Relaxed structures from a DFT study of the etch step *IrBr2 + *Br → IrBr3(g) (the Ir is an adatom, and takes Br from the terrace) on Ir(111) with 3.9 Br per nm² on its terrace

They can include metastable forms and reference structures, such as a clean host or a free molecule. Learned potentials proposed many of the starting structures, and made any amorphous part.

A slab (Br6Ir65), relaxed in r2SCAN+rVV10 with the first 32 atoms held:
71
Lattice="10.8437 0 0 -5.4218 9.3909 0 0 0 22.5" pbc="T T F"
Ir 0 1.565 6
Ir 2.711 1.565 6
Ir 5.422 1.565 6
Ir 8.133 1.565 6
Ir -1.355 3.913 6
Ir 1.355 3.913 6
Ir 4.066 3.913 6
Ir 6.777 3.913 6
Ir -2.711 6.261 6
Ir 0 6.261 6
Ir 2.711 6.261 6
Ir 5.422 6.261 6
Ir -4.066 8.608 6
Ir -1.355 8.608 6
Ir 1.355 8.608 6
Ir 4.066 8.608 6
Ir 1.355 0.783 8.213
Ir 4.066 0.783 8.213
Ir 6.777 0.783 8.213
Ir 9.488 0.783 8.213
Ir 0 3.13 8.213
Ir 2.711 3.13 8.213
Ir 5.422 3.13 8.213
Ir 8.133 3.13 8.213
Ir -1.356 5.478 8.213
Ir 1.355 5.478 8.213
Ir 4.066 5.478 8.213
Ir 6.777 5.478 8.213
Ir -2.711 7.826 8.213
Ir 0 7.826 8.213
Ir 2.711 7.826 8.213
Ir 5.422 7.826 8.213
Ir -0.002 0.002 10.378
Ir 4.057 2.341 10.391
Ir 9.488 2.344 10.373
Ir 1.356 2.35 10.398
Ir 6.781 2.358 10.404
Ir -2.702 4.69 10.383
Ir -0.001 4.712 10.442
Ir 2.706 4.697 10.376
Ir 5.407 4.695 10.384
Ir -1.376 7.031 10.412
Ir 1.362 7.038 10.412
Ir 4.064 7.037 10.432
Ir 6.773 7.046 10.386
Ir -2.711 9.385 10.437
Ir -0.006 9.386 10.381
Ir 2.697 9.385 10.46
Ir 0.01 1.562 12.526
Ir 5.439 1.557 12.547
Ir 6.754 3.883 12.544
Ir 5.409 6.243 12.539
Ir 8.13 1.565 12.612
Ir -1.336 3.899 12.586
Ir 1.309 3.897 12.595
Ir 4.109 3.881 12.564
Ir -0.009 6.233 12.584
Ir -2.7 6.263 12.57
Ir 2.719 6.259 12.644
Ir -4.071 8.633 12.587
Ir -1.381 8.633 12.573
Ir 1.371 8.627 12.593
Ir 4.071 8.615 12.6
Ir 2.727 1.581 12.714
Ir 2.739 3.618 14.601
Br 6.768 5.468 14.643
Br -0.071 7.862 14.666
Br 9.02 2.637 14.794
Br 5.408 8.799 14.79
Br 2.823 5.957 15.245
Br 2.92 1.47 15.551

A slab (Br6Ir65), relaxed in r2SCAN+rVV10 with the first 32 atoms held:
71
Lattice="10.8437 0 0 -5.4218 9.3909 0 0 0 22.5" pbc="T T F"
Ir 0 1.565 6
Ir 2.711 1.565 6
Ir 5.422 1.565 6
Ir 8.133 1.565 6
Ir -1.355 3.913 6
Ir 1.355 3.913 6
Ir 4.066 3.913 6
Ir 6.777 3.913 6
Ir -2.711 6.261 6
Ir 0 6.261 6
Ir 2.711 6.261 6
Ir 5.422 6.261 6
Ir -4.066 8.608 6
Ir -1.355 8.608 6
Ir 1.355 8.608 6
Ir 4.066 8.608 6
Ir 1.355 0.783 8.213
Ir 4.066 0.783 8.213
Ir 6.777 0.783 8.213
Ir 9.488 0.783 8.213
Ir 0 3.13 8.213
Ir 2.711 3.13 8.213
Ir 5.422 3.13 8.213
Ir 8.133 3.13 8.213
Ir -1.356 5.478 8.213
Ir 1.355 5.478 8.213
Ir 4.066 5.478 8.213
Ir 6.777 5.478 8.213
Ir -2.711 7.826 8.213
Ir 0 7.826 8.213
Ir 2.711 7.826 8.213
Ir 5.422 7.826 8.213
Ir -0.001 0.002 10.378
Ir 2.711 0.004 10.448
Ir 4.058 2.344 10.393
Ir 9.488 2.341 10.369
Ir 1.356 2.352 10.4
Ir 6.782 2.355 10.4
Ir -2.703 4.69 10.379
Ir -0.007 4.716 10.437
Ir 2.705 4.7 10.378
Ir 5.41 4.698 10.377
Ir -4.071 7.05 10.385
Ir -1.376 7.034 10.411
Ir 1.364 7.037 10.414
Ir 4.06 7.034 10.437
Ir -0.007 9.385 10.381
Ir 2.697 9.38 10.46
Ir 0.008 1.562 12.524
Ir 5.444 1.556 12.544
Ir 4.145 3.879 12.544
Ir 6.766 3.882 12.539
Ir 5.418 6.243 12.538
Ir 8.131 1.561 12.611
Ir -1.345 3.898 12.585
Ir 1.275 3.895 12.57
Ir -0.01 6.231 12.585
Ir -2.699 6.263 12.568
Ir -4.072 8.631 12.59
Ir -1.377 8.629 12.577
Ir 1.376 8.62 12.594
Ir 4.069 8.611 12.601
Ir 2.729 1.584 12.743
Ir 2.725 6.238 12.706
Ir 2.733 3.805 14.548
Br 6.773 5.48 14.649
Br -0.086 7.865 14.67
Br 9.01 2.637 14.799
Br 5.414 8.805 14.794
Br 2.849 6.074 15.335
Br 2.888 1.591 15.397

A slab (Br6Ir65), relaxed in r2SCAN+rVV10 with the first 32 atoms held:
71
Lattice="10.8437 0 0 -5.4218 9.3909 0 0 0 22.5" pbc="T T F"
Ir 0 1.565 6
Ir 2.711 1.565 6
Ir 5.422 1.565 6
Ir 8.133 1.565 6
Ir -1.355 3.913 6
Ir 1.355 3.913 6
Ir 4.066 3.913 6
Ir 6.777 3.913 6
Ir -2.711 6.261 6
Ir 0 6.261 6
Ir 2.711 6.261 6
Ir 5.422 6.261 6
Ir -4.066 8.608 6
Ir -1.355 8.608 6
Ir 1.355 8.608 6
Ir 4.066 8.608 6
Ir 1.355 0.783 8.213
Ir 4.066 0.783 8.213
Ir 6.777 0.783 8.213
Ir 9.488 0.783 8.213
Ir 0 3.13 8.213
Ir 2.711 3.13 8.213
Ir 5.422 3.13 8.213
Ir 8.133 3.13 8.213
Ir -1.356 5.478 8.213
Ir 1.355 5.478 8.213
Ir 4.066 5.478 8.213
Ir 6.777 5.478 8.213
Ir -2.711 7.826 8.213
Ir 0 7.826 8.213
Ir 2.711 7.826 8.213
Ir 5.422 7.826 8.213
Ir 5.42 0.004 10.382
Ir 1.365 2.347 10.401
Ir 6.772 2.347 10.37
Ir 4.054 2.356 10.412
Ir 9.48 2.357 10.407
Ir 0.008 4.7 10.378
Ir 2.712 4.7 10.362
Ir 5.42 4.719 10.438
Ir 8.121 4.691 10.389
Ir -4.053 7.037 10.419
Ir 1.35 7.03 10.428
Ir 4.059 7.038 10.401
Ir -1.353 7.053 10.388
Ir 5.421 9.389 10.384
Ir 2.704 0 10.459
Ir 2.712 9.387 10.461
Ir -0.008 1.572 12.547
Ir 5.408 1.576 12.526
Ir 0.011 6.249 12.546
Ir 8.137 1.57 12.611
Ir -1.33 3.885 12.554
Ir 1.304 3.87 12.579
Ir 4.118 3.886 12.6
Ir 6.756 3.896 12.588
Ir 5.43 6.244 12.588
Ir -2.722 6.264 12.577
Ir -4.048 8.62 12.592
Ir -1.347 8.626 12.599
Ir 1.356 8.604 12.608
Ir 4.039 8.619 12.593
Ir 2.694 1.557 12.651
Ir 2.707 6.3 12.653
Ir 2.685 4.607 14.471
Br -1.344 5.437 14.646
Br 5.44 7.839 14.674
Br 7.214 2.62 14.786
Br 0.014 8.753 14.792
Br 2.656 1.976 15.142
Br 2.663 5.342 16.723

A slab (Br3Ir64), relaxed in r2SCAN+rVV10 with the first 32 atoms held:
67
Lattice="10.8437 0 0 -5.4218 9.3909 0 0 0 22.5" pbc="T T F"
Ir 0 1.565 6
Ir 2.711 1.565 6
Ir 5.422 1.565 6
Ir 8.133 1.565 6
Ir -1.355 3.913 6
Ir 1.355 3.913 6
Ir 4.066 3.913 6
Ir 6.777 3.913 6
Ir -2.711 6.261 6
Ir 0 6.261 6
Ir 2.711 6.261 6
Ir 5.422 6.261 6
Ir -4.066 8.608 6
Ir -1.355 8.608 6
Ir 1.355 8.608 6
Ir 4.066 8.608 6
Ir 1.355 0.783 8.213
Ir 4.066 0.783 8.213
Ir 6.777 0.783 8.213
Ir 9.488 0.783 8.213
Ir 0 3.13 8.213
Ir 2.711 3.13 8.213
Ir 5.422 3.13 8.213
Ir 8.133 3.13 8.213
Ir -1.356 5.478 8.213
Ir 1.355 5.478 8.213
Ir 4.066 5.478 8.213
Ir 6.777 5.478 8.213
Ir -2.711 7.826 8.213
Ir 0 7.826 8.213
Ir 2.711 7.826 8.213
Ir 5.422 7.826 8.213
Ir 0.001 0 10.384
Ir 5.418 0.002 10.382
Ir 1.353 2.349 10.377
Ir 4.083 2.336 10.412
Ir 9.469 2.347 10.426
Ir 6.772 2.36 10.401
Ir -2.711 4.697 10.378
Ir -0.011 4.688 10.395
Ir 2.708 4.694 10.375
Ir 5.426 4.712 10.428
Ir -4.062 7.041 10.403
Ir -1.369 7.041 10.399
Ir 4.069 7.042 10.381
Ir 1.35 7.069 10.405
Ir -2.733 9.382 10.417
Ir 2.727 9.384 10.411
Ir 0.024 1.592 12.559
Ir 2.705 1.58 12.569
Ir 5.374 1.581 12.585
Ir 8.169 1.567 12.579
Ir -1.327 3.913 12.589
Ir 1.367 3.908 12.563
Ir 4.036 3.908 12.566
Ir 6.768 3.923 12.585
Ir 2.686 6.23 12.554
Ir 5.388 6.227 12.579
Ir -2.676 6.263 12.589
Ir 0.021 6.261 12.557
Ir -4.028 8.645 12.595
Ir -1.366 8.603 12.559
Ir 1.348 8.56 12.587
Ir 4.057 8.611 12.568
Br 6.786 0.78 14.646
Br 8.043 4.725 14.719
Br 5.405 7.827 14.652

A slab (Br6Ir65), relaxed in r2SCAN+rVV10 with the first 32 atoms held:
71
Lattice="10.8437 0 0 -5.4218 9.3909 0 0 0 22.5" pbc="T T F"
Ir 0 1.565 6
Ir 2.711 1.565 6
Ir 5.422 1.565 6
Ir 8.133 1.565 6
Ir -1.355 3.913 6
Ir 1.355 3.913 6
Ir 4.066 3.913 6
Ir 6.777 3.913 6
Ir -2.711 6.261 6
Ir 0 6.261 6
Ir 2.711 6.261 6
Ir 5.422 6.261 6
Ir -4.066 8.608 6
Ir -1.355 8.608 6
Ir 1.355 8.608 6
Ir 4.066 8.608 6
Ir 1.355 0.783 8.213
Ir 4.066 0.783 8.213
Ir 6.777 0.783 8.213
Ir 9.488 0.783 8.213
Ir 0 3.13 8.213
Ir 2.711 3.13 8.213
Ir 5.422 3.13 8.213
Ir 8.133 3.13 8.213
Ir -1.356 5.478 8.213
Ir 1.355 5.478 8.213
Ir 4.066 5.478 8.213
Ir 6.777 5.478 8.213
Ir -2.711 7.826 8.213
Ir 0 7.826 8.213
Ir 2.711 7.826 8.213
Ir 5.422 7.826 8.213
Ir 2.714 0.005 10.372
Ir 10.838 0.003 10.374
Ir 1.35 2.328 10.423
Ir -1.361 2.361 10.409
Ir 4.066 2.36 10.409
Ir -2.703 4.689 10.411
Ir -0.001 4.697 10.388
Ir 2.709 4.696 10.39
Ir 5.41 4.689 10.409
Ir 1.353 7.044 10.388
Ir 6.774 7.039 10.372
Ir -1.381 7.058 10.423
Ir 4.081 7.058 10.423
Ir 0.01 9.387 10.411
Ir 2.697 9.389 10.409
Ir 6.772 2.351 10.487
Ir 0.003 6.259 12.548
Ir -4.068 8.609 12.533
Ir 0.031 1.574 12.573
Ir 2.677 1.572 12.569
Ir 5.437 1.575 12.605
Ir 8.114 1.576 12.601
Ir -1.34 3.922 12.644
Ir 1.354 3.918 12.551
Ir 4.049 3.923 12.642
Ir 6.776 3.896 12.604
Ir -2.69 6.286 12.572
Ir 2.705 6.26 12.55
Ir 5.398 6.287 12.569
Ir -1.367 8.577 12.571
Ir 1.355 8.59 12.643
Ir 4.074 8.577 12.572
Ir 1.356 5.48 14.638
Br 3.999 0.744 14.654
Br 9.558 0.742 14.653
Br 6.776 5.557 14.654
Br 3.484 4.25 15.15
Br -0.777 4.255 15.152
Br 1.349 7.938 15.153

A slab (Br6Ir65), relaxed in r2SCAN+rVV10 with the first 32 atoms held:
71
Lattice="10.8437 0 0 -5.4218 9.3909 0 0 0 22.5" pbc="T T F"
Ir 0 1.565 6
Ir 2.711 1.565 6
Ir 5.422 1.565 6
Ir 8.133 1.565 6
Ir -1.355 3.913 6
Ir 1.355 3.913 6
Ir 4.066 3.913 6
Ir 6.777 3.913 6
Ir -2.711 6.261 6
Ir 0 6.261 6
Ir 2.711 6.261 6
Ir 5.422 6.261 6
Ir -4.066 8.608 6
Ir -1.355 8.608 6
Ir 1.355 8.608 6
Ir 4.066 8.608 6
Ir 1.355 0.783 8.213
Ir 4.066 0.783 8.213
Ir 6.777 0.783 8.213
Ir 9.488 0.783 8.213
Ir 0 3.13 8.213
Ir 2.711 3.13 8.213
Ir 5.422 3.13 8.213
Ir 8.133 3.13 8.213
Ir -1.356 5.478 8.213
Ir 1.355 5.478 8.213
Ir 4.066 5.478 8.213
Ir 6.777 5.478 8.213
Ir -2.711 7.826 8.213
Ir 0 7.826 8.213
Ir 2.711 7.826 8.213
Ir 5.422 7.826 8.213
Ir 2.713 0.005 10.372
Ir 10.838 0.003 10.374
Ir 1.349 2.327 10.423
Ir -1.361 2.36 10.409
Ir 4.066 2.361 10.409
Ir -2.703 4.689 10.411
Ir -0.002 4.697 10.388
Ir 2.71 4.696 10.389
Ir 5.41 4.69 10.409
Ir 1.353 7.044 10.388
Ir 6.774 7.039 10.372
Ir -1.381 7.058 10.423
Ir 4.081 7.059 10.423
Ir 0.009 9.387 10.411
Ir 2.698 9.389 10.409
Ir 6.772 2.351 10.486
Ir 1.353 3.918 12.549
Ir 0.004 6.258 12.547
Ir 2.705 6.26 12.55
Ir -4.068 8.609 12.532
Ir 0.031 1.574 12.573
Ir 2.677 1.572 12.569
Ir 5.437 1.575 12.602
Ir 8.113 1.576 12.601
Ir -1.34 3.922 12.644
Ir 4.049 3.922 12.642
Ir 6.776 3.895 12.603
Ir -2.691 6.286 12.572
Ir 5.399 6.287 12.57
Ir -1.368 8.578 12.572
Ir 1.355 8.59 12.644
Ir 4.074 8.578 12.573
Ir 1.36 5.478 14.639
Br 3.993 0.743 14.656
Br 9.555 0.743 14.655
Br 6.775 5.557 14.655
Br 3.485 4.247 15.148
Br -0.778 4.257 15.151
Br 1.342 7.938 15.15

A slab (Br6Ir65), relaxed in r2SCAN+rVV10 with the first 32 atoms held:
71
Lattice="10.8437 0 0 -5.4218 9.3909 0 0 0 22.5" pbc="T T F"
Ir 0 1.565 6
Ir 2.711 1.565 6
Ir 5.422 1.565 6
Ir 8.133 1.565 6
Ir -1.355 3.913 6
Ir 1.355 3.913 6
Ir 4.066 3.913 6
Ir 6.777 3.913 6
Ir -2.711 6.261 6
Ir 0 6.261 6
Ir 2.711 6.261 6
Ir 5.422 6.261 6
Ir -4.066 8.608 6
Ir -1.355 8.608 6
Ir 1.355 8.608 6
Ir 4.066 8.608 6
Ir 1.355 0.783 8.213
Ir 4.066 0.783 8.213
Ir 6.777 0.783 8.213
Ir 9.488 0.783 8.213
Ir 0 3.13 8.213
Ir 2.711 3.13 8.213
Ir 5.422 3.13 8.213
Ir 8.133 3.13 8.213
Ir -1.356 5.478 8.213
Ir 1.355 5.478 8.213
Ir 4.066 5.478 8.213
Ir 6.777 5.478 8.213
Ir -2.711 7.826 8.213
Ir 0 7.826 8.213
Ir 2.711 7.826 8.213
Ir 5.422 7.826 8.213
Ir -0.001 0 10.38
Ir 8.132 0.02 10.403
Ir -1.344 2.348 10.4
Ir 1.366 2.348 10.424
Ir 6.758 2.345 10.403
Ir 4.056 2.356 10.388
Ir -2.711 4.703 10.385
Ir -0.011 4.695 10.44
Ir 2.708 4.696 10.369
Ir 5.429 4.698 10.434
Ir 1.349 7.029 10.397
Ir 4.065 7.037 10.4
Ir 6.763 7.048 10.432
Ir -1.347 7.053 10.433
Ir -2.718 9.389 10.398
Ir -0.003 9.387 10.376
Ir 1.372 8.603 12.547
Ir 4.038 8.607 12.547
Ir 8.121 1.527 12.58
Ir 0.003 1.558 12.588
Ir 2.709 1.574 12.558
Ir 5.435 1.569 12.567
Ir -1.338 3.924 12.579
Ir 1.311 3.879 12.631
Ir 4.092 3.889 12.6
Ir 6.757 3.926 12.574
Ir -2.711 6.272 12.56
Ir -0.007 6.271 12.649
Ir 2.71 6.334 12.576
Ir -4.086 8.593 12.595
Ir -1.351 8.573 12.587
Ir 5.427 6.26 12.654
Ir 2.709 4.704 14.483
Br 4.116 0.759 14.648
Br 8.136 3.129 14.653
Br 0.364 0.269 14.766
Br 5.025 6.058 15.123
Br 0.378 6.19 15.12
Br 2.678 3.743 16.675
